Relaxed structures: P43212 SiO2(001) on P2/c ScNbO4(110)

2 cells of SiO2(001) on 3 of ScNbO4(110), with [100] along [1-10]; the film is strained by +1.7% and −1.2% in the plane and −0.7% along its normal. The learned potential PET-MAD placed the film on the substrate, for up to three pairs of terminations. DFT then relaxed up to 6 Å on each side of the interface, with the rest of the substrate held and the rest of the film rigid, and the same atoms of each slab alone.

The interface (30 Nb, 228 O, 30 Sc and 54 Si atoms), relaxed in r2SCAN+rVV10:
342
Lattice="-0.0962 7.4417 0 -15.2667 0 0 0 0 51.2" pbc="T T F"
O -11.435 0.839 6.883
O -6.346 0.839 6.883
O -1.257 0.839 6.883
O -10.952 4.289 6.939
O -5.863 4.289 6.939
O -0.774 4.289 6.939
Sc -11.184 6.288 7.52
Sc -6.095 6.288 7.52
Sc -1.006 6.288 7.52
Nb -11.444 2.581 7.615
Nb -6.355 2.581 7.615
Nb -1.267 2.581 7.615
O -13.17 2.981 8.008
O -8.081 2.981 8.008
O -2.992 2.981 8.008
O -14.509 6.882 8.117
O -9.42 6.882 8.117
O -4.331 6.882 8.117
O -12.164 5.982 9.25
O -7.075 5.982 9.25
O -1.986 5.982 9.25
O -10.557 2.303 9.255
O -5.469 2.303 9.255
O -0.38 2.303 9.255
Nb -13.84 6.907 9.831
Nb -8.751 6.907 9.831
Nb -3.662 6.907 9.831
Sc -13.864 3.164 9.882
Sc -8.775 3.164 9.882
Sc -3.687 3.164 9.882
O -13.006 1.176 10.082
O -7.917 1.176 10.082
O -2.828 1.176 10.082
O -14.767 4.988 10.117
O -9.678 4.988 10.117
O -4.59 4.988 10.117
O -10.373 7.287 10.907
O -5.284 7.287 10.907
O -0.195 7.287 10.907
O -12.114 3.673 10.956
O -7.025 3.673 10.956
O -1.936 3.673 10.956
Sc -11.287 1.618 11.175
Sc -6.198 1.618 11.175
Sc -1.109 1.618 11.175
Nb -11.295 5.343 11.183
Nb -6.206 5.343 11.183
Nb -1.117 5.343 11.183
O -12.902 6.351 11.69
O -7.813 6.351 11.69
O -2.724 6.351 11.69
O -14.658 2.643 11.81
O -9.569 2.643 11.81
O -4.48 2.643 11.81
O -10.532 5.283 12.896
O -5.443 5.283 12.896
O -0.354 5.283 12.896
O -12.244 1.581 12.991
O -7.155 1.581 12.991
O -2.066 1.581 12.991
Nb -13.85 2.604 13.505
Nb -8.761 2.604 13.505
Nb -3.672 2.604 13.505
Sc -13.898 6.321 13.508
Sc -8.809 6.321 13.508
Sc -3.72 6.321 13.508
O -13.077 4.303 13.728
O -7.988 4.303 13.728
O -2.899 4.303 13.728
O -14.789 0.673 13.762
O -9.7 0.673 13.762
O -4.611 0.673 13.762
O -10.367 2.946 14.598
O -5.278 2.946 14.598
O -0.19 2.946 14.598
O -12.175 6.758 14.632
O -7.086 6.758 14.632
O -1.998 6.758 14.632
Nb -11.306 1.015 14.855
Nb -6.217 1.015 14.855
Nb -1.128 1.015 14.855
Sc -11.354 4.74 14.851
Sc -6.265 4.74 14.851
Sc -1.176 4.74 14.851
O -12.912 2.038 15.369
O -7.823 2.038 15.369
O -2.734 2.038 15.369
O -14.72 5.778 15.464
O -9.631 5.778 15.464
O -4.542 5.778 15.464
O -10.532 0.959 16.567
O -5.443 0.959 16.567
O -0.355 0.959 16.567
O -12.34 4.699 16.662
O -7.251 4.699 16.662
O -2.163 4.699 16.662
Sc -13.898 1.997 17.18
Sc -8.809 1.997 17.18
Sc -3.72 1.997 17.18
Nb -13.946 5.722 17.177
Nb -8.857 5.722 17.177
Nb -3.769 5.722 17.177
O -14.885 3.791 17.433
O -9.796 3.791 17.433
O -4.707 3.791 17.433
O -13.173 7.421 17.399
O -8.084 7.421 17.399
O -2.995 7.421 17.399
O -12.175 2.433 18.304
O -7.086 2.433 18.304
O -1.998 2.433 18.304
O -10.463 6.064 18.27
O -5.375 6.064 18.27
O -0.286 6.064 18.27
Sc -11.354 0.416 18.523
Sc -6.265 0.416 18.523
Sc -1.176 0.416 18.523
Nb -11.402 4.132 18.526
Nb -6.313 4.132 18.526
Nb -1.224 4.132 18.526
O -13.008 5.156 19.041
O -7.919 5.156 19.041
O -2.83 5.156 19.041
O -14.72 1.454 19.136
O -9.631 1.454 19.136
O -4.542 1.454 19.136
O -0.422 4.041 20.197
O -10.596 4.058 20.242
O -12.316 0.269 20.345
O -5.583 4.076 20.273
O -7.209 0.416 20.358
O -2.202 0.383 20.358
Nb -13.953 1.263 20.839
Nb -3.731 1.432 20.828
O -3.024 3.169 20.838
Sc -8.864 5.034 20.849
Sc -3.801 5.126 20.843
Sc -14.019 5.175 20.816
Nb -8.867 1.378 20.855
O -13.137 2.962 21.01
O -9.812 6.845 21.106
O -8.043 3.039 21.166
O -15.042 6.868 21.162
O -4.759 6.937 21.172
O -10.475 1.704 21.922
O -0.2 1.69 21.959
Sc -1.302 3.378 22.023
O -12.233 5.505 21.968
O -7.2 5.465 22.03
O -2.132 5.476 22.001
Sc -11.539 3.478 22.125
O -5.233 1.745 22.22
Nb -11.435 7.19 22.226
Nb -6.421 7.18 22.191
Sc -6.294 3.553 22.348
Nb -1.424 7.332 22.439
O -14.735 4.353 22.544
O -2.597 1.43 22.656
O -12.934 0.7 22.817
O -7.976 0.744 22.791
O -4.476 4.425 22.933
O -9.749 4.354 22.959
O -10.5 7.119 23.848
O -12.486 3.543 23.933
O -3.002 6.793 23.922
O -5.788 7.133 23.86
O -0.371 7.241 23.864
O -1.415 4.036 23.998
Sc -4.143 1.027 24.142
O -7.416 3.339 24.123
Nb -3.028 4.871 24.142
Nb -14.22 3.956 24.255
Sc -8.767 0.397 24.545
Nb -9.035 4.07 24.595
Sc -13.804 0.626 24.661
O -14.76 2.344 24.903
O -8.021 5.864 25.043
O -3.437 2.808 25.133
O -13.961 5.716 25.184
O -9.734 2.232 25.352
O -12.276 1.261 25.759
O -10.347 4.935 25.8
O -5.104 1.226 25.966
O -2.965 5.282 26.008
O -5.537 5.691 26.231
Si -7.121 5.758 26.411
Si -11.002 1.893 26.451
Si -4.063 2.281 26.568
Si -14.048 5.679 26.797
Si -4.202 5.183 27.011
O -7.565 4.37 27.139
O -14.929 4.394 27.22
Si -11.097 4.828 27.216
O -7.616 7.05 27.24
O -14.73 7.087 27.19
O -10.377 0.743 27.423
O -11.257 3.213 27.392
O -4.458 3.632 27.414
O -12.563 5.524 27.36
O -3.151 1.4 27.651
O -7.392 1.988 28.104
O -15.177 1.957 28.158
O -3.871 6.191 28.226
O -10.331 5.726 28.342
Si -15.211 0.398 28.52
Si -7.443 3.528 28.529
Si -7.507 0.472 28.613
Si -15.082 3.499 28.567
Si -3.027 0.139 28.654
Si -10.417 7.291 28.772
O -1.527 7.328 28.864
O -8.797 3.831 29.318
O -1.172 3.96 29.289
O -8.883 0.215 29.432
O -13.779 3.741 29.487
O -6.181 3.883 29.462
O -6.277 0.085 29.552
O -14.213 0.07 29.74
O -11.542 0.157 29.81
O -3.732 0.376 30.108
O -11.237 3.879 30.239
O -3.604 3.884 30.225
Si -9.677 3.937 30.644
Si -2.05 3.945 30.638
Si -12.997 7.246 30.648
Si -12.763 4.16 30.664
Si -5.132 4.168 30.654
Si -5.247 7.261 30.68
O -12.964 5.697 31.079
O -5.331 5.697 31.079
O -9.281 2.651 31.514
O -1.648 2.651 31.514
O -9.328 5.289 31.451
O -1.695 5.289 31.451
O -13.091 0.65 32.017
O -5.457 0.65 32.017
O -13.073 3.284 31.958
O -5.44 3.284 31.958
O -9.093 0.245 32.409
O -1.459 0.245 32.409
Si -8.891 1.784 32.811
Si -1.258 1.784 32.811
Si -13.429 1.987 32.841
Si -5.796 1.987 32.841
Si -9.235 6.136 32.805
Si -1.601 6.136 32.805
O -14.989 2.032 33.242
O -7.356 2.032 33.242
O -7.88 5.707 33.572
O -0.247 5.707 33.572
O -10.546 5.869 33.703
O -2.913 5.869 33.703
O -9.848 2.178 34.045
O -2.214 2.178 34.045
O -12.519 1.986 34.165
O -4.886 1.986 34.165
O -13.044 5.733 34.478
O -5.411 5.733 34.478
Si -11.171 2.418 34.938
Si -3.538 2.418 34.938
Si -11.514 5.492 34.93
Si -3.881 5.492 34.93
Si -14.601 5.711 34.895
Si -6.967 5.711 34.895
O -11.27 3.963 35.348
O -3.637 3.963 35.348
O -14.918 4.371 35.722
O -7.284 4.371 35.722
O -14.959 7.01 35.778
O -7.326 7.01 35.778
O -11.176 6.376 36.227
O -3.543 6.376 36.227
O -11.055 1.568 36.289
O -3.422 1.568 36.289
O -15.05 1.972 36.679
O -7.417 1.972 36.679
Si -10.715 0.229 37.11
Si -3.082 0.229 37.11
Si -15.252 0.432 37.078
Si -7.619 0.432 37.078
Si -15.01 3.522 37.077
Si -7.377 3.522 37.077
O -9.154 0.18 37.508
O -1.521 0.18 37.508
O -8.732 3.945 37.844
O -1.099 3.945 37.844
O -13.699 3.792 37.974
O -6.066 3.792 37.974
O -14.292 0.034 38.308
O -6.659 0.034 38.308
O -11.621 0.234 38.437
O -3.988 0.234 38.437
O -11.2 3.914 38.751
O -3.567 3.914 38.751
Si -9.637 4.048 39.159
Si -2.003 4.048 39.159
Si -12.738 4.165 39.203
Si -5.104 4.165 39.203
Si -13.065 7.261 39.216
Si -5.432 7.261 39.216
O -12.979 5.701 39.648
O -5.345 5.701 39.648
O -9.282 5.482 39.807
O -1.648 5.482 39.807
O -9.254 2.839 40.159
O -1.621 2.839 40.159
O -13.036 0.705 40.537
O -5.402 0.705 40.537
O -13.16 3.281 40.489
O -5.527 3.281 40.489
O -9.623 0.372 41.028
O -1.99 0.372 41.028
Si -9.404 6.24 41.227
Si -1.771 6.24 41.227
Si -9.012 1.818 41.379
Si -1.378 1.818 41.379
Si -13.541 1.983 41.395
Si -5.907 1.983 41.395
O -15.087 1.626 41.654
O -7.454 1.626 41.654
O -10.614 5.493 41.984
O -2.98 5.493 41.984
O -7.938 6.173 41.967
O -0.305 6.173 41.967
Si -14.384 5.273 42.54
Si -6.75 5.273 42.54
O -12.501 1.983 42.672
O -4.868 1.983 42.672
O -9.85 2.446 42.656
O -2.216 2.446 42.656
O -14.554 3.78 42.809
O -6.921 3.78 42.809
O -13.058 6.085 42.851
O -5.424 6.085 42.851
Si -11.29 2.886 43.109
Si -3.656 2.886 43.109
Si -11.474 5.839 43.38
Si -3.84 5.839 43.38
O -11.52 4.193 43.933
O -3.886 4.193 43.933
O -10.904 6.938 44.273
O -3.271 6.938 44.273

The strained slab of P43212 SiO2(001) alone (108 O and 54 Si atoms), relaxed in r2SCAN+rVV10:
162
Lattice="-0.0962 7.4417 0 -15.2667 0 0 0 0 32" pbc="T T F"
O -10.05 6.106 6.808
O -2.443 6.112 6.776
O -12.781 5.419 7.107
O -5.169 5.425 7.099
Si -11.131 5.427 7.645
Si -3.516 5.44 7.628
Si -14.128 5.563 7.877
Si -6.514 5.565 7.872
O -10.874 3.823 8.034
O -3.256 3.837 8.029
O -13.1 2.219 8.303
O -5.476 2.226 8.318
O -14.944 4.304 8.328
O -7.321 4.302 8.326
O -14.703 6.952 8.32
O -7.084 6.953 8.321
Si -11.606 2.474 8.41
Si -3.981 2.489 8.415
O -10.6 1.359 8.948
O -2.971 1.378 8.953
O -11.437 6.148 9.126
O -3.813 6.168 9.106
O -7.777 1.836 9.4
O -0.136 1.837 9.394
Si -15.208 0.278 9.652
Si -7.577 0.278 9.659
Si -15.048 3.367 9.671
Si -7.416 3.365 9.671
Si -10.686 7.406 9.802
Si -3.056 7.416 9.794
O -9.113 7.107 10.076
O -1.482 7.11 10.057
O -8.728 3.938 10.432
O -1.095 3.937 10.432
O -13.747 3.69 10.585
O -6.117 3.693 10.585
O -14.124 0.006 10.807
O -6.484 0.008 10.805
O -11.448 0.219 11.164
O -3.81 0.217 11.164
O -11.215 3.827 11.305
O -3.583 3.828 11.303
Si -9.646 3.891 11.742
Si -2.014 3.891 11.742
Si -12.746 4.103 11.781
Si -5.114 4.104 11.781
Si -12.965 7.196 11.794
Si -5.328 7.196 11.794
O -12.969 5.639 12.201
O -5.335 5.639 12.201
O -9.285 2.593 12.636
O -1.652 2.593 12.636
O -9.332 5.231 12.572
O -1.699 5.231 12.572
O -13.095 0.592 13.139
O -5.461 0.592 13.139
O -13.077 3.226 13.079
O -5.444 3.226 13.079
O -9.097 0.187 13.53
O -1.463 0.187 13.53
Si -8.895 1.726 13.933
Si -1.262 1.726 13.933
Si -9.239 6.077 13.927
Si -1.605 6.077 13.927
Si -13.433 1.929 13.962
Si -5.8 1.929 13.962
O -14.993 1.974 14.364
O -7.36 1.974 14.364
O -7.884 5.649 14.693
O -0.251 5.649 14.693
O -10.55 5.811 14.825
O -2.917 5.811 14.825
O -9.852 2.12 15.167
O -2.218 2.12 15.167
O -12.523 1.928 15.286
O -4.89 1.928 15.286
O -13.048 5.675 15.6
O -5.415 5.675 15.6
Si -14.605 5.653 16.017
Si -6.971 5.653 16.017
Si -11.176 2.36 16.06
Si -3.542 2.36 16.06
Si -11.518 5.434 16.051
Si -3.885 5.434 16.051
O -11.274 3.905 16.47
O -3.641 3.905 16.47
O -14.922 4.313 16.844
O -7.288 4.313 16.844
O -14.963 6.952 16.899
O -7.33 6.952 16.899
O -11.181 6.318 17.349
O -3.547 6.318 17.349
O -11.06 1.509 17.411
O -3.426 1.509 17.411
O -15.055 1.914 17.8
O -7.421 1.914 17.8
Si -10.719 0.171 18.232
Si -3.086 0.171 18.232
Si -15.256 0.374 18.199
Si -7.623 0.374 18.199
Si -15.014 3.464 18.198
Si -7.381 3.464 18.198
O -9.158 0.121 18.63
O -1.525 0.121 18.63
O -8.736 3.887 18.965
O -1.103 3.887 18.965
O -13.703 3.734 19.096
O -6.07 3.734 19.096
O -14.393 7.418 19.43
O -6.759 7.418 19.43
O -11.625 0.176 19.559
O -3.992 0.176 19.559
O -11.205 3.856 19.872
O -3.571 3.856 19.872
Si -9.641 3.99 20.28
Si -2.008 3.99 20.28
Si -12.742 4.107 20.324
Si -5.109 4.107 20.324
Si -13.069 7.203 20.338
Si -5.436 7.203 20.338
O -12.983 5.643 20.77
O -5.349 5.643 20.77
O -9.286 5.424 20.928
O -1.653 5.424 20.928
O -9.258 2.781 21.281
O -1.625 2.781 21.281
O -13.164 3.223 21.611
O -5.531 3.223 21.611
O -13.04 0.647 21.659
O -5.406 0.647 21.659
O -9.628 0.314 22.149
O -1.994 0.314 22.149
Si -9.409 6.182 22.349
Si -1.775 6.182 22.349
Si -9.016 1.76 22.501
Si -1.383 1.76 22.501
Si -13.545 1.925 22.517
Si -5.912 1.925 22.517
O -15.091 1.568 22.776
O -7.458 1.568 22.776
O -10.618 5.435 23.105
O -2.985 5.435 23.105
O -7.942 6.115 23.088
O -0.309 6.115 23.088
Si -14.388 5.215 23.661
Si -6.754 5.215 23.661
O -12.505 1.925 23.793
O -4.872 1.925 23.793
O -9.854 2.388 23.778
O -2.22 2.388 23.778
O -14.558 3.722 23.931
O -6.925 3.722 23.931
O -13.062 6.027 23.972
O -5.428 6.027 23.972
Si -11.294 2.827 24.231
Si -3.66 2.827 24.231
Si -11.478 5.781 24.501
Si -3.844 5.781 24.501
O -11.524 4.135 25.054
O -3.891 4.135 25.054
O -10.908 6.88 25.395
O -3.275 6.88 25.395

The interface (30 Nb, 228 O, 30 Sc and 54 Si atoms), relaxed in r2SCAN+rVV10:
342
Lattice="-0.0962 7.4417 0 -15.2667 0 0 0 0 51.84" pbc="T T F"
O -11.435 0.839 6.666
O -6.346 0.839 6.666
O -1.257 0.839 6.666
O -10.952 4.289 6.722
O -5.863 4.289 6.722
O -0.774 4.289 6.722
Sc -11.184 6.288 7.302
Sc -6.095 6.288 7.302
Sc -1.006 6.288 7.302
Nb -11.444 2.581 7.397
Nb -6.355 2.581 7.397
Nb -1.267 2.581 7.397
O -13.17 2.981 7.79
O -8.081 2.981 7.79
O -2.992 2.981 7.79
O -14.509 6.882 7.899
O -9.42 6.882 7.899
O -4.331 6.882 7.899
O -10.557 2.303 9.038
O -5.469 2.303 9.038
O -0.38 2.303 9.038
O -12.164 5.982 9.032
O -7.075 5.982 9.032
O -1.986 5.982 9.032
Nb -13.84 6.907 9.614
Nb -8.751 6.907 9.614
Nb -3.662 6.907 9.614
Sc -13.864 3.164 9.665
Sc -8.775 3.164 9.665
Sc -3.687 3.164 9.665
O -13.006 1.176 9.864
O -7.917 1.176 9.864
O -2.828 1.176 9.864
O -14.767 4.988 9.899
O -9.678 4.988 9.899
O -4.59 4.988 9.899
O -12.114 3.673 10.738
O -7.025 3.673 10.738
O -1.936 3.673 10.738
O -10.373 7.287 10.689
O -5.284 7.287 10.689
O -0.195 7.287 10.689
Sc -11.287 1.618 10.958
Sc -6.198 1.618 10.958
Sc -1.109 1.618 10.958
Nb -11.295 5.343 10.966
Nb -6.206 5.343 10.966
Nb -1.117 5.343 10.966
O -12.902 6.351 11.473
O -7.813 6.351 11.473
O -2.724 6.351 11.473
O -14.658 2.643 11.593
O -9.569 2.643 11.593
O -4.48 2.643 11.593
O -10.532 5.283 12.678
O -5.443 5.283 12.678
O -0.354 5.283 12.678
O -12.244 1.581 12.773
O -7.155 1.581 12.773
O -2.066 1.581 12.773
Nb -13.85 2.604 13.288
Nb -8.761 2.604 13.288
Nb -3.672 2.604 13.288
Sc -13.898 6.321 13.291
Sc -8.809 6.321 13.291
Sc -3.72 6.321 13.291
O -14.789 0.673 13.544
O -9.7 0.673 13.544
O -4.611 0.673 13.544
O -13.077 4.303 13.51
O -7.988 4.303 13.51
O -2.899 4.303 13.51
O -10.367 2.946 14.381
O -5.278 2.946 14.381
O -0.19 2.946 14.381
O -12.175 6.758 14.415
O -7.086 6.758 14.415
O -1.998 6.758 14.415
Nb -11.306 1.015 14.638
Nb -6.217 1.015 14.638
Nb -1.128 1.015 14.638
Sc -11.354 4.74 14.634
Sc -6.265 4.74 14.634
Sc -1.176 4.74 14.634
O -12.912 2.038 15.152
O -7.823 2.038 15.152
O -2.734 2.038 15.152
O -14.72 5.778 15.247
O -9.631 5.778 15.247
O -4.542 5.778 15.247
O -10.532 0.959 16.35
O -5.443 0.959 16.35
O -0.355 0.959 16.35
O -12.34 4.699 16.445
O -7.251 4.699 16.445
O -2.163 4.699 16.445
Sc -13.898 1.997 16.963
Sc -8.809 1.997 16.963
Sc -3.72 1.997 16.963
Nb -13.946 5.722 16.959
Nb -8.857 5.722 16.959
Nb -3.769 5.722 16.959
O -14.885 3.791 17.216
O -9.796 3.791 17.216
O -4.707 3.791 17.216
O -13.173 7.421 17.182
O -8.084 7.421 17.182
O -2.995 7.421 17.182
O -12.175 2.433 18.086
O -7.086 2.433 18.086
O -1.998 2.433 18.086
O -10.463 6.064 18.052
O -5.375 6.064 18.052
O -0.286 6.064 18.052
Sc -11.354 0.416 18.306
Sc -6.265 0.416 18.306
Sc -1.176 0.416 18.306
Nb -11.402 4.132 18.309
Nb -6.313 4.132 18.309
Nb -1.224 4.132 18.309
O -13.008 5.156 18.823
O -7.919 5.156 18.823
O -2.83 5.156 18.823
O -14.72 1.454 18.918
O -9.631 1.454 18.918
O -4.542 1.454 18.918
O -0.506 4.036 20.042
O -10.538 4.058 19.975
O -7.209 0.38 20.118
O -2.126 0.363 20.097
O -12.275 0.453 20.127
O -5.567 4.084 20.053
Nb -13.95 1.369 20.627
Nb -8.764 1.376 20.581
Nb -3.739 1.403 20.61
Sc -8.843 5.164 20.638
Sc -14.069 5.035 20.686
Sc -3.815 5.078 20.651
O -13.177 3.078 20.782
O -9.854 6.952 20.849
O -8.049 3.104 20.877
O -2.986 3.089 20.854
O -14.951 6.88 20.924
O -4.799 6.894 20.851
O -12.281 5.557 21.626
O -0.21 1.705 21.825
O -5.295 1.785 21.802
Sc -11.422 3.481 21.784
O -10.252 1.742 21.948
O -2.154 5.457 21.863
O -7.184 5.582 21.862
Nb -11.484 7.181 21.974
Nb -1.346 7.163 21.971
Sc -1.266 3.481 22.119
Sc -6.387 3.561 22.062
Nb -6.26 7.241 22.096
O -2.883 0.717 22.381
O -7.786 0.843 22.518
O -12.913 0.862 22.492
O -9.815 4.651 22.462
O -14.852 4.478 22.616
O -4.69 4.629 22.694
O -12.205 3.763 23.548
O -10.613 7.102 23.628
O -2.597 3.021 23.698
O -5.375 7.28 23.685
O -0.867 7.319 23.718
Sc -9.233 1.138 23.837
O -7.59 3.611 23.81
Sc -14.218 0.673 24.049
Sc -3.782 1.204 24.093
Nb -9.229 4.281 24.183
Nb -13.74 4.308 24.301
Nb -3.957 4.193 24.382
O -13.805 6.255 24.51
O -14.485 2.583 24.72
O -4.923 2.702 24.748
O -10.045 2.77 24.705
O -2.423 4.918 25.533
O -8.294 0.9 25.681
O -5.101 5.129 25.746
O -9.366 5.44 25.751
O -3.003 0.822 25.949
O -12.727 4.428 26.079
O -15.217 4.8 26.644
Si -1.536 5.012 26.833
Si -8.774 0.78 27.128
Si -2.214 0.472 27.21
O -7.355 4.65 27.222
Si -13.679 4.965 27.206
Si -5.78 5.072 27.168
Si -8.814 5.317 27.24
O -1.66 6.525 27.511
O -13.477 6.5 27.74
O -5.733 6.575 27.807
O -8.812 6.838 27.883
O -9.369 1.914 28.029
O -2.038 4.058 28.05
O -5.089 3.998 28.177
O -9.719 4.491 28.288
O -1.936 1.47 28.39
O -13.499 4.039 28.526
O -13.246 1.415 28.859
O -5.536 1.473 28.902
Si -9.771 3.102 29.088
Si -13.356 7.266 29.146
Si -2.096 2.913 29.154
Si -5.675 7.327 29.217
Si -12.874 2.882 29.424
Si -5.07 2.953 29.389
O -11.263 2.905 29.623
O -3.53 2.89 29.905
O -11.992 6.815 29.907
O -4.306 6.838 29.92
O -14.646 6.947 30.07
O -6.976 6.992 30.115
O -0.898 2.999 30.215
O -8.689 3.005 30.279
O -6.065 3.386 30.59
O -9.531 6.811 30.834
O -1.886 6.806 30.841
O -13.571 3.175 30.853
Si -11.1 6.779 31.249
Si -15.086 3.496 31.318
Si -7.519 3.499 31.293
Si -8 6.563 31.29
Si -0.35 6.561 31.284
Si -3.435 6.779 31.273
O -7.779 5.025 31.71
O -0.146 5.025 31.71
O -11.366 0.629 32.145
O -3.733 0.629 32.145
O -11.416 5.433 32.082
O -3.782 5.433 32.082
O -15.19 2.63 32.649
O -7.557 2.63 32.649
O -15.304 7.438 32.589
O -7.67 7.438 32.589
O -11.555 3.035 33.04
O -3.922 3.035 33.04
Si -11.757 1.496 33.442
Si -4.123 1.496 33.442
Si -11.509 4.586 33.437
Si -3.876 4.586 33.437
Si -14.852 1.293 33.472
Si -7.218 1.293 33.472
O -13.292 1.248 33.874
O -5.658 1.248 33.874
O -12.864 5.014 34.203
O -5.23 5.014 34.203
O -10.198 4.852 34.335
O -2.564 4.852 34.335
O -10.8 1.102 34.676
O -3.167 1.102 34.676
O -8.128 1.294 34.796
O -0.495 1.294 34.796
O -7.7 4.989 35.109
O -0.066 4.989 35.109
Si -13.777 5.011 35.526
Si -6.143 5.011 35.526
Si -9.476 0.862 35.569
Si -1.843 0.862 35.569
Si -9.23 5.23 35.561
Si -1.596 5.23 35.561
O -9.473 6.759 35.979
O -1.84 6.759 35.979
O -13.418 3.712 36.409
O -5.784 3.712 36.409
O -13.46 6.351 36.354
O -5.826 6.351 36.354
O -9.592 1.712 36.92
O -1.959 1.712 36.92
O -9.567 4.346 36.859
O -1.934 4.346 36.859
O -13.23 1.308 37.31
O -5.597 1.308 37.31
Si -13.029 2.848 37.709
Si -5.395 2.848 37.709
Si -9.932 3.052 37.742
Si -2.299 3.052 37.742
Si -13.367 7.199 37.708
Si -5.734 7.199 37.708
O -11.493 3.1 38.139
O -3.86 3.1 38.139
O -12.012 6.776 38.475
O -4.378 6.776 38.475
O -14.678 6.93 38.605
O -7.045 6.93 38.605
O -13.989 3.246 38.939
O -6.355 3.246 38.939
O -9.026 3.046 39.069
O -1.393 3.046 39.069
O -9.543 6.808 39.382
O -1.91 6.808 39.382
Si -7.677 3.486 39.838
Si -0.044 3.486 39.838
Si -8.009 6.567 39.829
Si -0.376 6.567 39.829
Si -11.103 6.955 39.789
Si -3.47 6.955 39.789
O -7.807 5.031 40.259
O -0.174 5.031 40.259
O -11.338 0.979 40.388
O -3.705 0.979 40.388
O -11.504 5.789 40.851
O -3.871 5.789 40.851
O -15.132 0.028 41.086
O -7.498 0.028 41.086
O -15.143 2.668 41.215
O -7.509 2.668 41.215
O -11.467 3.288 41.706
O -3.834 3.288 41.706
Si -11.603 1.67 41.835
Si -3.97 1.67 41.835
Si -14.716 1.306 41.984
Si -7.082 1.306 41.984
Si -11.765 4.811 42.089
Si -4.131 4.811 42.089
O -13.122 1.313 42.275
O -5.489 1.313 42.275
O -13.309 5.001 42.591
O -5.676 5.001 42.591
O -10.49 1.055 42.815
O -2.857 1.055 42.815
O -10.775 5.318 43.297
O -3.142 5.318 43.297
O -7.882 1.207 43.36
O -0.249 1.207 43.36
O -8.103 5.357 43.461
O -0.47 5.357 43.461
Si -14.27 4.754 43.857
Si -6.637 4.754 43.857
Si -9.494 5.947 43.935
Si -1.861 5.947 43.935
Si -9.386 1.424 44.019
Si -1.752 1.424 44.019
O -9.608 2.746 44.758
O -1.975 2.746 44.758
O -9.568 7.26 44.777
O -1.934 7.26 44.777
O -13.875 4.172 45.186
O -6.242 4.172 45.186
